Relaxed crystal structures

Ni3Ga (Fm-3m), relaxed in r2SCAN:
{"group": "Fm-3m", "cell": {"a": 5.616}, "sites": [["Ga", "4a", 0, 0, 0], ["Ni", "4b", 0.5, 0.5, 0.5], ["Ni", "8c", 0.25, 0.25, 0.25]]}

Ni5CuGa2 (R-3m), relaxed in r2SCAN:
{"group": "R-3m", "cell": {"a": 3.986, "c": 19.528}, "sites": [["Cu", "3a", 0, 0, 0], ["Ni", "3b", 0, 0, 0.5], ["Ni", "6c", 0, 0, 0.1247], ["Ni", "6c", 0, 0, 0.375], ["Ga", "6c", 0, 0, 0.2485]]}

Ni2GaSi (Fm-3m), no spin, relaxed in r2SCAN:
{"group": "Fm-3m", "cell": {"a": 5.666}, "sites": [["Ga", "4a", 0, 0, 0], ["Si", "4b", 0.5, 0.5, 0.5], ["Ni", "8c", 0.25, 0.25, 0.25]]}

Ni9Cu3Ga4 (Pm-3m), relaxed in r2SCAN:
{"group": "Pm-3m", "cell": {"a": 5.648}, "sites": [["Ga", "1a", 0, 0, 0], ["Ga", "3c", 0, 0.5, 0.5], ["Cu", "3d", 0.5, 0, 0], ["Ni", "1b", 0.5, 0.5, 0.5], ["Ni", "8g", 0.2512, 0.2512, 0.2512]]}

Ni2CuGa (I4/mmm), no spin, relaxed in r2SCAN:
{"group": "I4/mmm", "cell": {"a": 3.727, "c": 6.517}, "sites": [["Ga", "2a", 0, 0, 0], ["Cu", "2b", 0, 0, 0.5], ["Ni", "4d", 0, 0.5, 0.25]]}
